Computed properties of Zn2PAt (I-42d)

The starting structure is a guess, made by putting other elements into another crystal's structure, with its cell estimated from like compounds, by learned potentials and a fit to DFT's volumes.

How was it computed?
r2SCAN: meta-GGA DFT (our DFT code), gave the structure
HSE06: hybrid DFT (our DFT code), at the r2SCAN geometry
PBEsol: plane-wave DFT (our DFT code), relaxed for itself

Computing times, on virtual CPUs of a shared AMD EPYC server
Method | k-points | One run
r2SCAN (our DFT code) | 6×6×6 | 2 min on 1 CPU
PBEsol (our DFT code) | 6×6×6 | 74 s on 1 CPU
LAK (VASP) | 6×6×6 | not given
TASK (VASP) | 6×6×6 | not given
HSE06 (our DFT code) | 3×3×3 | 55 s on 2 CPUs
N12-SX (VASP) | 3×3×3 | not given
One run is the wall time to compute the 8-atom cell from scratch, at fixed geometry with those k-points, plus any analysis of its bands, orbitals and charges, which differs between methods.

The formation energy's elemental references include orthorhombic P. Spin-orbit coupling splits the 6p bands of At by 2 eV or more, so the gaps, masses and densities of states of a method without it are rough.

Where are the atoms?
The crystal is tetragonal (I-42d). Its primitive cell in POSCAR format:
Zn2PAt
1.0
-3.0258 3.0258 5.8454
3.0258 -3.0258 5.8454
3.0258 3.0258 -5.8454
P Zn At
2 4 2
Direct
0.75 0.25 0.5
0 0 0
0.7245 0.625 0.5995
0.375 0.9745 0.0995
0.0255 0.125 0.4005
0.875 0.2755 0.9005
0.25 0.75 0.5
0.5 0.5 0

What is known of its stability?
At 0 K, r2SCAN finds no imaginary vibration at the zone centre.

What does the calculation predict?
Property | Method and value
Band gap (eV) | r2SCAN gives 1.76, HSE06 gives 2.15, PBEsol gives 1.18
Formation energy (eV/atom) | r2SCAN gives −0.482, PBEsol gives −0.323
Volume per atom (Å³) | r2SCAN gives 26.76, PBEsol gives 26.00
Mean static permittivity | r2SCAN gives 13.3
Bulk modulus (GPa) | PBEsol gives 46

In r2SCAN the gap is direct; the valence edge is mainly P p and At p; the conduction edge is mainly Zn s and P s. TASK in the program VASP disagrees on the band gap, giving 2.72 eV.